Relaxed point defects in GeSnGa2Te2 (R3m)

Each is one defect in a periodic cell, named by the atoms that it adds and removes. Nearby atoms may have rearranged, and its site needn't be the most stable one. Unless it was free, the lattice is the bulk crystal's, which may come from another functional.

Sn in place of one Ga atom (Ga31Ge16Sn17Te32, charge +1), relaxed in r2SCAN+rVV10:
96
Lattice="8.3526 -4.8224 -11.8654 0 9.6448 -11.8654 8.3526 4.8224 11.8654" pbc="T T T"
Te 8.358 4.809 -19.619
Te 8.358 2.331 -16.215
Te 6.171 6.1 -16.213
Te 10.524 6.09 -16.217
Sn 8.343 4.844 -14.898
Sn 8.348 -2.415 -12.335
Sn 6.265 1.187 -12.331
Sn 10.438 1.183 -12.331
Sn 4.151 4.843 -12.329
Sn 12.548 4.838 -12.334
Sn 2.073 8.446 -12.334
Sn 6.234 8.449 -12.328
Sn 10.457 8.445 -12.334
Sn 14.619 8.444 -12.336
Sn 8.351 4.822 -12.062
Ge 8.35 -0.008 -11.382
Ge 6.196 3.588 -11.362
Ge 10.505 3.581 -11.365
Ge 4.156 7.243 -11.377
Ge 12.535 7.239 -11.383
Ge 8.345 7.305 -11.361
Ga 8.361 -0.019 -8.962
Ga 4.179 7.22 -8.958
Ga 12.539 7.218 -8.964
Ga 6.251 3.596 -8.939
Ga 10.471 3.593 -8.942
Ga 8.361 7.239 -8.936
Te 6.271 -1.222 -7.761
Te 10.451 -1.218 -7.762
Te 8.36 2.4 -7.765
Te 2.092 6.012 -7.759
Te 6.269 6.017 -7.758
Te 10.45 6.013 -7.759
Te 14.625 6.013 -7.762
Te 4.182 9.633 -7.757
Te 12.535 9.631 -7.762
Te 4.171 2.392 -7.74
Te 12.549 2.391 -7.741
Te 8.359 9.643 -7.74
Te 4.163 0.027 -4.307
Te 8.349 0.029 -4.308
Te 12.535 0.026 -4.306
Te 2.093 3.622 -4.308
Te 6.265 3.632 -4.308
Te 10.443 3.632 -4.308
Te 14.61 3.623 -4.306
Te 4.187 7.247 -4.307
Te 8.355 7.247 -4.31
Te 12.521 7.252 -4.305
Te 6.277 10.869 -4.309
Te 10.423 10.872 -4.309
Ga 6.252 -1.129 -3.076
Ga 10.447 -1.136 -3.083
Ga 4.184 2.434 -3.078
Ga 8.355 2.443 -3.083
Ga 12.523 2.433 -3.078
Ga 2.129 6.013 -3.08
Ga 6.28 6.038 -3.085
Ga 10.432 6.038 -3.084
Ga 14.578 6.015 -3.081
Ga 4.222 9.647 -3.082
Ga 8.351 9.65 -3.081
Ga 12.474 9.651 -3.077
Sn 4.171 2.41 -0.462
Sn 8.35 2.413 -0.468
Sn 12.526 2.411 -0.463
Sn 6.267 6.026 -0.47
Sn 10.437 6.027 -0.469
Sn 8.35 9.646 -0.465
Ge 2.082 1.208 0.48
Ge 6.263 1.213 0.484
Ge 10.435 1.209 0.479
Ge 14.613 1.207 0.477
Ge 4.184 4.82 0.481
Ge 8.352 4.821 0.48
Ge 12.52 4.821 0.48
Ge 6.268 8.432 0.48
Ge 10.432 8.433 0.482
Ge 8.346 12.054 0.479
Ga 2.094 1.189 2.898
Ga 6.273 1.191 2.903
Ga 10.447 1.19 2.899
Ga 14.626 1.187 2.895
Ga 4.191 4.807 2.901
Ga 8.361 4.807 2.901
Ga 12.534 4.806 2.9
Ga 6.275 8.421 2.9
Ga 10.447 8.421 2.902
Ga 8.36 12.042 2.897
Te 6.273 3.602 4.11
Te 10.448 3.601 4.106
Te 8.359 7.22 4.109
Te 8.35 4.844 7.558
Ga 6.269 3.637 8.781
Ga 10.43 3.639 8.782
Ga 8.351 7.251 8.782

One interstitial Sn atom (Ga32Ge16Sn17Te32, charge +2), relaxed in r2SCAN+rVV10:
97
Lattice="8.3526 -4.8224 -11.8654 0 9.6448 -11.8654 8.3526 4.8224 11.8654" pbc="T T T"
Te 8.376 4.817 -19.611
Te 8.32 2.405 -16.192
Te 6.243 6.025 -16.205
Te 10.405 6.022 -15.999
Ga 8.198 4.745 -14.903
Sn 8.33 -2.404 -12.354
Sn 10.426 1.222 -12.356
Sn 2.081 8.423 -12.365
Sn 6.27 8.422 -12.36
Sn 6.249 1.213 -12.342
Sn 4.178 4.815 -12.346
Sn 8.346 4.819 -12.285
Sn 12.529 4.81 -12.241
Sn 10.427 8.445 -12.245
Sn 14.63 8.449 -12.245
Ge 8.347 0.005 -11.419
Ge 6.251 3.609 -11.368
Ge 4.175 7.232 -11.418
Ge 8.331 7.23 -11.354
Ge 12.53 7.236 -11.354
Ge 10.429 3.603 -11.349
Ga 8.218 0.081 -9.007
Ga 2.13 3.594 -8.955
Ga 4.187 7.056 -9.005
Ga 6.255 3.599 -8.948
Ga 10.438 3.605 -8.933
Ga 8.358 7.21 -8.939
Ga 12.547 7.226 -8.937
Te 10.422 -1.193 -7.926
Te 4.192 9.61 -7.911
Te 6.26 -1.198 -7.717
Te 4.189 2.401 -7.713
Te 8.341 2.416 -7.717
Te 12.546 2.398 -7.744
Te 2.105 5.992 -7.725
Te 6.275 6.003 -7.72
Te 10.449 6.02 -7.735
Te 14.64 6.019 -7.736
Te 8.36 9.64 -7.746
Te 12.542 9.644 -7.73
Te 4.17 0.001 -4.326
Te 8.347 0.007 -4.308
Te 2.074 3.624 -4.317
Te 6.263 3.624 -4.319
Te 10.433 3.641 -4.336
Te 14.606 3.65 -4.33
Te 4.163 7.246 -4.31
Te 8.362 7.229 -4.335
Te 12.515 7.244 -4.333
Te 10.452 10.844 -4.343
Te 12.517 0.041 -4.14
Te 6.291 10.84 -4.117
Ga 6.246 -1.212 -3.11
Ga 4.167 2.416 -3.111
Ga 8.353 2.434 -3.105
Ga 2.062 6.035 -3.106
Ga 6.268 6.036 -3.11
Ga 10.445 6.042 -3.098
Ga 14.582 6.047 -3.094
Ga 12.521 9.637 -3.102
Ga 10.358 -1.153 -2.979
Ga 12.52 2.587 -3.036
Ga 4.162 9.573 -2.976
Ga 8.494 9.567 -3.037
Sn 4.176 2.411 -0.497
Sn 8.375 2.417 -0.491
Sn 6.277 6.045 -0.495
Sn 10.449 6.034 -0.477
Sn 12.528 2.416 -0.418
Sn 8.361 9.642 -0.419
Ge 2.076 1.2 0.398
Ge 6.278 1.201 0.398
Ge 4.177 4.837 0.398
Ge 10.434 1.222 0.514
Ge 14.623 1.224 0.518
Ge 8.355 4.825 0.45
Ge 12.527 4.835 0.498
Ge 6.279 8.425 0.512
Ge 10.459 8.432 0.493
Ge 8.374 12.054 0.509
Ga 2.042 1.158 2.799
Ga 6.351 1.159 2.799
Ga 4.196 4.891 2.799
Ga 10.465 1.209 2.928
Ga 14.626 1.212 2.934
Ga 12.543 4.834 2.919
Ga 8.508 4.9 2.862
Ga 6.3 8.428 2.927
Ga 8.383 12.034 2.924
Te 6.3 3.623 3.956
Te 10.467 3.62 4.143
Te 8.393 7.237 4.141
Sn 4.176 2.408 5.84
Te 8.336 4.834 7.557
Ga 10.438 3.61 8.748
Ga 8.33 7.258 8.763
Ga 6.318 3.671 8.886

Te in place of one Sn atom (Ga32Ge16Sn15Te33, charge +2), relaxed in r2SCAN+rVV10:
96
Lattice="8.3526 -4.8224 -11.8654 0 9.6448 -11.8654 8.3526 4.8224 11.8654" pbc="T T T"
Te 8.358 4.804 -19.619
Te 8.35 2.409 -16.132
Te 6.251 6.047 -16.123
Te 10.446 6.043 -16.131
Ga 8.35 4.83 -15.111
Sn 10.427 1.147 -12.368
Sn 6.278 1.161 -12.358
Sn 4.128 4.87 -12.364
Sn 12.572 4.86 -12.366
Sn 6.198 8.447 -12.367
Sn 10.483 8.439 -12.359
Sn 8.345 -2.423 -12.346
Te 8.363 4.808 -12.327
Sn 14.622 8.447 -12.345
Sn 2.061 8.451 -12.347
Ge 8.35 -0.021 -11.372
Ge 6.153 3.569 -11.365
Ge 10.552 3.55 -11.37
Ge 12.545 7.242 -11.369
Ge 4.139 7.251 -11.367
Ge 8.335 7.338 -11.366
Ga 8.36 -0.035 -8.953
Ga 12.558 7.225 -8.95
Ga 6.298 3.621 -8.924
Ga 10.427 3.615 -8.93
Ga 4.16 7.227 -8.947
Ga 8.355 7.173 -8.927
Te 6.267 -1.227 -7.761
Te 10.453 -1.227 -7.762
Te 4.197 2.402 -7.796
Te 8.362 2.393 -7.755
Te 12.526 2.399 -7.798
Te 2.085 6.008 -7.754
Te 10.455 6.012 -7.753
Te 14.634 6.007 -7.757
Te 4.179 9.637 -7.757
Te 8.358 9.605 -7.803
Te 12.538 9.635 -7.76
Te 6.258 6.017 -7.742
Te 4.161 0.01 -4.332
Te 8.348 0.022 -4.32
Te 12.529 0.009 -4.322
Te 2.083 3.622 -4.328
Te 6.26 3.623 -4.321
Te 10.437 3.623 -4.321
Te 14.612 3.626 -4.321
Te 4.185 7.242 -4.319
Te 8.349 7.241 -4.322
Te 12.512 7.245 -4.316
Te 6.267 10.862 -4.33
Te 10.428 10.867 -4.33
Ga 6.254 -1.143 -3.109
Ga 10.436 -1.148 -3.102
Ga 4.174 2.421 -3.106
Ga 8.348 2.436 -3.097
Ga 12.521 2.423 -3.1
Ga 2.125 6.016 -3.111
Ga 6.274 6.028 -3.101
Ga 10.424 6.028 -3.099
Ga 14.57 6.02 -3.102
Ga 4.214 9.639 -3.11
Ga 8.348 9.648 -3.105
Ga 12.478 9.642 -3.107
Sn 4.165 2.4 -0.492
Sn 8.352 2.41 -0.485
Sn 12.529 2.404 -0.486
Sn 6.269 6.021 -0.488
Sn 10.439 6.022 -0.487
Sn 8.352 9.654 -0.49
Ge 2.082 1.208 0.475
Ge 6.269 1.21 0.471
Ge 10.431 1.205 0.468
Ge 14.61 1.206 0.473
Ge 4.192 4.814 0.471
Ge 8.354 4.818 0.463
Ge 12.518 4.819 0.47
Ge 6.276 8.421 0.473
Ge 10.432 8.422 0.476
Ge 8.344 12.052 0.477
Ga 2.085 1.181 2.892
Ga 6.261 1.187 2.889
Ga 10.459 1.187 2.886
Ga 14.633 1.183 2.89
Ga 4.184 4.79 2.889
Ga 8.363 4.797 2.879
Ga 12.539 4.793 2.888
Ga 6.286 8.425 2.892
Ga 10.442 8.426 2.894
Ga 8.36 12.045 2.894
Te 6.276 3.597 4.095
Te 10.447 3.598 4.095
Te 8.363 7.207 4.096
Te 8.344 4.836 7.555
Ga 6.26 3.625 8.769
Ga 10.431 3.628 8.767
Ga 8.347 7.247 8.768

Ga in place of one Sn atom (Ga33Ge16Sn15Te32, charge -1), relaxed in r2SCAN+rVV10:
96
Lattice="8.3526 -4.8224 -11.8654 0 9.6448 -11.8654 8.3526 4.8224 11.8654" pbc="T T T"
Te 8.363 4.808 -19.634
Te 8.342 2.449 -16.13
Te 6.274 6.033 -16.13
Te 10.418 6.037 -16.126
Ga 10.404 1.229 -14.918
Ga 8.343 4.845 -14.754
Sn 8.353 -2.407 -12.326
Sn 6.268 1.247 -12.31
Sn 10.425 1.257 -12.304
Sn 4.219 4.8 -12.307
Ga 8.338 4.831 -12.313
Sn 12.477 4.811 -12.305
Sn 2.097 8.433 -12.325
Sn 6.307 8.414 -12.309
Sn 10.405 8.415 -12.312
Sn 14.615 8.437 -12.327
Ge 8.349 0.003 -11.398
Ge 6.395 3.684 -11.444
Ge 10.293 3.702 -11.445
Ge 8.359 7.085 -11.443
Ge 4.188 7.228 -11.404
Ge 12.524 7.235 -11.399
Ga 8.362 -0.006 -8.981
Ga 6.281 3.603 -9.029
Ga 10.437 3.611 -9.032
Ga 4.199 7.213 -8.988
Ga 8.365 7.208 -9.029
Ga 12.529 7.214 -8.983
Te 6.272 -1.222 -7.769
Te 10.446 -1.222 -7.769
Te 4.193 2.403 -7.781
Te 8.358 2.402 -7.773
Te 12.521 2.406 -7.786
Te 2.1 6.012 -7.773
Te 6.277 6.012 -7.781
Te 10.446 6.014 -7.773
Te 14.626 6.019 -7.771
Te 4.187 9.631 -7.768
Te 8.36 9.621 -7.781
Te 12.538 9.632 -7.767
Te 4.175 0.009 -4.28
Te 8.349 0.016 -4.274
Te 12.528 0.011 -4.283
Te 2.083 3.634 -4.278
Te 6.254 3.634 -4.273
Te 10.44 3.631 -4.275
Te 14.614 3.631 -4.279
Te 8.344 7.247 -4.272
Te 12.53 7.25 -4.273
Te 4.156 7.254 -4.271
Te 6.258 10.865 -4.278
Te 10.439 10.864 -4.277
Ga 6.256 -1.207 -3.058
Ga 10.44 -1.201 -3.06
Ga 4.161 2.421 -3.069
Ga 8.345 2.425 -3.065
Ga 12.53 2.421 -3.07
Ga 10.442 6.049 -3.064
Ga 14.628 6.049 -3.058
Ga 6.242 6.052 -3.062
Ga 4.155 9.68 -3.052
Ga 8.346 9.67 -3.067
Ga 12.536 9.674 -3.055
Sn 4.173 2.416 -0.457
Sn 8.348 2.413 -0.452
Sn 12.522 2.413 -0.457
Sn 10.439 6.029 -0.452
Sn 8.347 9.643 -0.456
Sn 6.254 6.032 -0.449
Ge 2.086 1.202 0.474
Ge 6.26 1.194 0.471
Ge 10.433 1.194 0.477
Ge 14.615 1.206 0.473
Ge 4.153 4.833 0.475
Ge 8.346 4.826 0.479
Ge 12.536 4.831 0.478
Ge 10.449 8.447 0.47
Ge 6.242 8.451 0.474
Ge 8.354 12.057 0.473
Ga 2.104 1.188 2.89
Ga 6.279 1.19 2.887
Ga 10.447 1.189 2.893
Ga 14.627 1.189 2.891
Ga 4.185 4.809 2.891
Ga 8.36 4.808 2.895
Ga 12.536 4.809 2.894
Ga 6.27 8.421 2.89
Ga 10.453 8.417 2.886
Ga 8.368 12.036 2.89
Te 6.27 3.603 4.098
Te 10.446 3.603 4.1
Te 8.358 7.223 4.098
Te 8.354 4.837 7.578
Ga 6.264 3.636 8.793
Ga 10.436 3.634 8.795
Ga 8.347 7.248 8.794
